Relaxed structures: Ru(0001) on Ta-ended TaN(0001) (ε-TaN structure)

The metal film is strained to fit the substrate, and the learned potential PET-MAD placed it. DFT then relaxed the substrate's upper half and the film's two nearest planes, with the rest of the film rigid.

The strained film alone (88 Ru atoms), relaxed in r2SCAN+rVV10:
88
Lattice="5.189 0 0 0 26.9629 0 0 0 26.6733" pbc="T T F"
Ru 3.555 1.45 14.793
Ru 0.968 1.599 14.81
Ru 2.382 3.91 14.79
Ru 4.983 4.055 14.806
Ru 1.202 6.377 14.793
Ru 3.803 6.491 14.805
Ru 0.025 8.849 14.796
Ru 2.624 8.925 14.803
Ru 1.437 11.342 14.801
Ru 4.033 11.325 14.801
Ru 0.25 13.762 14.798
Ru 2.855 13.802 14.804
Ru 4.257 16.179 14.793
Ru 1.673 16.276 14.806
Ru 3.085 18.625 14.793
Ru 0.497 18.742 14.803
Ru 1.899 21.056 14.789
Ru 4.5 21.194 14.805
Ru 0.724 23.516 14.787
Ru 3.33 23.657 14.807
Ru 4.731 25.954 14.787
Ru 2.148 26.112 14.804
Ru 4.836 0.624 16.84
Ru 2.239 0.696 16.841
Ru 1.063 3.149 16.841
Ru 3.662 3.086 16.837
Ru 2.482 5.538 16.835
Ru 5.072 5.596 16.842
Ru 1.305 7.998 16.836
Ru 3.895 8.041 16.843
Ru 0.121 10.456 16.837
Ru 2.711 10.479 16.842
Ru 1.533 12.92 16.842
Ru 4.129 12.918 16.836
Ru 0.354 15.361 16.839
Ru 2.947 15.376 16.838
Ru 1.768 17.838 16.84
Ru 4.364 17.805 16.838
Ru 0.589 20.295 16.839
Ru 3.187 20.253 16.838
Ru 2.003 22.693 16.837
Ru 4.596 22.751 16.84
Ru 0.828 25.146 16.839
Ru 3.418 25.207 16.838
Ru 0.958 1.52 18.962
Ru 3.553 1.52 18.962
Ru 2.373 3.971 18.962
Ru 4.968 3.971 18.962
Ru 1.194 6.422 18.962
Ru 3.788 6.422 18.962
Ru 0.015 8.873 18.962
Ru 2.609 8.873 18.962
Ru 1.43 11.325 18.962
Ru 4.024 11.325 18.962
Ru 0.25 13.776 18.962
Ru 2.845 13.776 18.962
Ru 1.666 16.227 18.962
Ru 4.26 16.227 18.962
Ru 0.486 18.678 18.962
Ru 3.081 18.678 18.962
Ru 1.901 21.129 18.962
Ru 4.496 21.129 18.962
Ru 0.722 23.58 18.962
Ru 3.317 23.58 18.962
Ru 2.137 26.032 18.962
Ru 4.732 26.032 18.962
Ru 2.216 0.703 21.089
Ru 4.811 0.703 21.089
Ru 1.037 3.154 21.089
Ru 3.631 3.154 21.089
Ru 2.452 5.605 21.089
Ru 5.046 5.605 21.089
Ru 1.273 8.056 21.089
Ru 3.867 8.056 21.089
Ru 0.093 10.508 21.089
Ru 2.688 10.508 21.089
Ru 1.508 12.959 21.089
Ru 4.103 12.959 21.089
Ru 0.329 15.41 21.089
Ru 2.924 15.41 21.089
Ru 1.744 17.861 21.089
Ru 4.339 17.861 21.089
Ru 0.565 20.312 21.089
Ru 3.159 20.312 21.089
Ru 1.98 22.763 21.089
Ru 4.575 22.763 21.089
Ru 0.801 25.215 21.089
Ru 3.395 25.215 21.089

The substrate's slab alone (54 N and 54 Ta atoms), relaxed in r2SCAN+rVV10:
108
Lattice="5.189 0 0 0 26.9629 0 0 0 26.6733" pbc="T T F"
Ta 0 0 5.5
N 1.933 0 5.515
N 4.222 1.674 5.515
N 1.627 2.819 5.515
Ta 2.594 4.494 5.5
N 4.527 4.494 5.515
N 1.628 6.168 5.515
N 4.222 7.313 5.515
Ta 0 8.987 5.5
N 1.933 8.987 5.515
N 4.222 10.662 5.515
N 1.627 11.807 5.515
Ta 2.594 13.481 5.5
N 4.527 13.481 5.515
N 1.628 15.155 5.515
N 4.222 16.301 5.515
Ta 0 17.975 5.5
N 1.933 17.975 5.515
N 4.222 19.649 5.515
N 1.627 20.794 5.515
Ta 2.594 22.469 5.5
N 4.527 22.469 5.515
N 1.628 24.143 5.515
N 4.222 25.288 5.515
Ta 2.594 1.498 6.701
Ta 0 2.996 6.701
Ta 0 5.992 6.701
Ta 2.594 7.49 6.701
Ta 2.594 10.486 6.701
Ta 0 11.983 6.701
Ta 0 14.979 6.701
Ta 2.594 16.477 6.701
Ta 2.594 19.473 6.701
Ta 0 20.971 6.701
Ta 0 23.967 6.701
Ta 2.594 25.465 6.701
Ta 0 0 8.281
N 2.038 0 8.281
N 4.17 1.765 8.281
N 1.576 2.729 8.281
Ta 2.595 4.494 8.281
N 4.632 4.494 8.281
N 1.576 6.259 8.281
N 4.17 7.223 8.281
Ta 0 8.988 8.281
N 2.038 8.988 8.281
N 4.17 10.752 8.281
N 1.576 11.717 8.281
Ta 2.595 13.481 8.281
N 4.632 13.481 8.281
N 1.576 15.246 8.281
N 4.17 16.21 8.281
Ta 0 17.975 8.281
N 2.038 17.975 8.281
N 4.17 19.74 8.281
N 1.576 20.704 8.281
Ta 2.595 22.469 8.281
N 4.632 22.469 8.281
N 1.576 24.234 8.281
N 4.17 25.198 8.281
Ta 2.594 1.498 9.713
Ta 0 2.995 9.713
Ta -0.001 5.992 9.713
Ta 2.594 7.489 9.713
Ta 2.594 10.485 9.713
Ta 0 11.983 9.713
Ta -0.001 14.979 9.713
Ta 2.594 16.477 9.713
Ta 2.594 19.473 9.713
Ta 0 20.971 9.713
Ta -0.001 23.967 9.713
Ta 2.594 25.464 9.713
Ta 0 0 11.213
N 2.029 0 11.165
N 4.174 1.757 11.165
N 1.58 2.736 11.166
Ta 2.595 4.494 11.213
N 4.623 4.494 11.165
N 1.58 6.251 11.165
N 4.174 7.23 11.166
Ta 0 8.988 11.213
N 2.029 8.987 11.165
N 4.174 10.745 11.165
N 1.58 11.724 11.166
Ta 2.595 13.481 11.213
N 4.623 13.481 11.165
N 1.58 15.239 11.165
N 4.174 16.218 11.166
Ta 0 17.975 11.213
N 2.029 17.975 11.165
N 4.174 19.732 11.165
N 1.58 20.711 11.166
Ta 2.595 22.469 11.213
N 4.623 22.469 11.165
N 1.58 24.226 11.165
N 4.174 25.205 11.166
Ta 2.596 1.496 12.581
Ta 0.001 2.998 12.581
Ta 0.002 5.99 12.581
Ta 2.595 7.492 12.581
Ta 2.596 10.484 12.581
Ta 0.001 11.986 12.581
Ta 0.002 14.978 12.581
Ta 2.595 16.48 12.581
Ta 2.596 19.471 12.581
Ta 0.001 20.974 12.581
Ta 0.002 23.965 12.581
Ta 2.595 25.467 12.581

The strained film alone (88 Ru atoms), relaxed in r2SCAN+rVV10:
88
Lattice="5.189 0 0 0 26.9629 0 0 0 26.6733" pbc="T T F"
Ru 0.215 2.179 14.98
Ru 2.809 2.179 14.98
Ru 1.63 4.63 14.98
Ru 4.224 4.63 14.98
Ru 0.45 7.081 14.98
Ru 3.045 7.081 14.98
Ru 1.866 9.532 14.98
Ru 4.46 9.532 14.98
Ru 0.686 11.984 14.98
Ru 3.281 11.984 14.98
Ru 2.101 14.435 14.98
Ru 4.696 14.435 14.98
Ru 0.922 16.886 14.98
Ru 3.517 16.886 14.98
Ru 2.337 19.337 14.98
Ru 4.932 19.337 14.98
Ru 1.158 21.788 14.98
Ru 3.752 21.788 14.98
Ru 2.573 24.24 14.98
Ru 5.168 24.24 14.98
Ru 1.394 26.691 14.98
Ru 3.988 26.691 14.98
Ru 1.489 1.312 17.021
Ru 4.083 1.312 17.021
Ru 0.309 3.763 17.021
Ru 2.904 3.763 17.021
Ru 1.725 6.214 17.021
Ru 4.319 6.214 17.021
Ru 0.545 8.665 17.021
Ru 3.14 8.665 17.021
Ru 1.96 11.116 17.021
Ru 4.555 11.116 17.021
Ru 0.781 13.567 17.021
Ru 3.376 13.567 17.021
Ru 2.196 16.019 17.021
Ru 4.791 16.019 17.021
Ru 1.017 18.47 17.021
Ru 3.611 18.47 17.021
Ru 2.432 20.921 17.021
Ru 5.027 20.921 17.021
Ru 1.253 23.372 17.021
Ru 3.847 23.372 17.021
Ru 0.074 25.823 17.021
Ru 2.668 25.823 17.021
Ru 0.206 2.174 19.142
Ru 2.8 2.174 19.142
Ru 1.621 4.626 19.142
Ru 4.215 4.626 19.142
Ru 0.441 7.077 19.142
Ru 3.036 7.077 19.142
Ru 1.857 9.528 19.142
Ru 4.451 9.528 19.142
Ru 0.677 11.979 19.142
Ru 3.272 11.979 19.142
Ru 2.093 14.43 19.142
Ru 4.687 14.43 19.142
Ru 0.913 16.881 19.142
Ru 3.508 16.881 19.142
Ru 2.328 19.333 19.142
Ru 4.923 19.333 19.142
Ru 1.149 21.784 19.142
Ru 3.744 21.784 19.142
Ru 2.564 24.235 19.142
Ru 5.159 24.235 19.142
Ru 1.385 26.686 19.142
Ru 3.979 26.686 19.142
Ru 1.464 1.357 21.27
Ru 4.058 1.357 21.27
Ru 0.284 3.809 21.27
Ru 2.879 3.809 21.27
Ru 1.699 6.26 21.27
Ru 4.294 6.26 21.27
Ru 0.52 8.711 21.27
Ru 3.115 8.711 21.27
Ru 1.935 11.162 21.27
Ru 4.53 11.162 21.27
Ru 0.756 13.613 21.27
Ru 3.35 13.613 21.27
Ru 2.171 16.064 21.27
Ru 4.766 16.064 21.27
Ru 0.992 18.516 21.27
Ru 3.586 18.516 21.27
Ru 2.407 20.967 21.27
Ru 5.002 20.967 21.27
Ru 1.228 23.418 21.27
Ru 3.822 23.418 21.27
Ru 0.048 25.869 21.27
Ru 2.643 25.869 21.27
